Computed properties of Sb4SiS8 (F-43m)

Sb4SiS8 was modelled from V4SiSe8 (F-43m; itself a constructed crystal) by replacing V by Sb, then replacing Se by S.

VASP relaxed the cell in HSE06, with PBE PAW potentials (Si, S, Sb_GW), a 370 eV cutoff, Gaussian smearing of 0.02 eV, 25% exact exchange screened at 0.2 1/Å, and energies, forces and stresses corrected to twice the k-points along each axis by r2SCAN's change. A copy was also relaxed with r2SCAN (VASP) and the machine-learned potential MACE-MPA-0.

Computing times, on virtual CPUs of a shared Intel Xeon server
Method | k-points | One run
HSE06 (VASP) | 2×2×2 | 6.4 min on 1 CPU
r2SCAN (VASP) | 4×4×4 | 2.8 min on 1 CPU
MS2 (VASP) | 4×4×4 | 3.1 min on 1 CPU
MN15-L (VASP) | 4×4×4 | 31 min on 1 CPU
TPSSh (VASP) | 2×2×2 | 4.4 min on 1 CPU
MACE-MPA-0 | n/a | under 1 s on 1 CPU
One run is the wall time to compute the 13-atom cell from scratch, at fixed geometry with those k-points, plus any analysis of its bands, orbitals and charges, which differs between methods. Semilocal runs correct the energies, forces and stresses of HSE06 (VASP) for a coarse k-mesh, and a single run's time leaves them out.

Spin-orbit coupling is left out of the properties listed below, though the crystal holds Sb. The formation energy's elemental references include the S8 molecule. Optical values are for the mean permittivity over polarisations, from direct transitions, broadened by 0.1 eV or more, and lack excitons, local fields and phonons. They have a k-mesh of their own (6×6×6), which can leave them a few per cent off. For HSE06 they come from its own bands, often on a coarser mesh. The onset of absorption is not the band gap. In tests on known crystals, it was typically 23% too low in PBEsol and 8% too low in r2SCAN, but 9% too high with the hybrid HSE06. In tests on transparent crystals, the index at 589 nm was typically 11% too high in PBEsol and 6% too high in r2SCAN, and 3 or 4% off with the hybrid HSE06. The HSE06 k-mesh is coarse, which can put its gap about 0.05 eV off.

Property | HSE06 | r2SCAN | MACE-MPA-0
Band gap (eV) | 1.60 | 1.21 | n/a
Formation energy (eV/atom) | −0.303 | −0.372 | −0.295
Volume per atom (Å³) | 25.75 | 25.85 | 26.59
Onset of strong absorption (10 per μm), in eV | 2.59 | 2.15 | n/a
Reflectance at 589 nm (%) | 29.9 | 35.7 | n/a
Refractive index at 589 nm | 3.42 | 3.92 | n/a

In HSE06 the gap is indirect; the valence edge is mainly S p and Sb s; the conduction edge is mainly Sb p.

At 0 K, PBEsol in the program VASP finds no imaginary vibration at the zone centre, though MACE-MPA-0 finds it unstable against strain.

{"space_group": "F-43m (No. 216)", "abc_angstrom": [11.022, 11.022, 11.022], "angles": [90, 90, 90], "sites": [["Si", "4a", 0, 0, 0], ["Sb", "16e", 0.1188, 0.1188, 0.3812], ["S", "16e", 0.1116, 0.1116, 0.1116], ["S", "16e", 0.1152, 0.1152, 0.6152]]}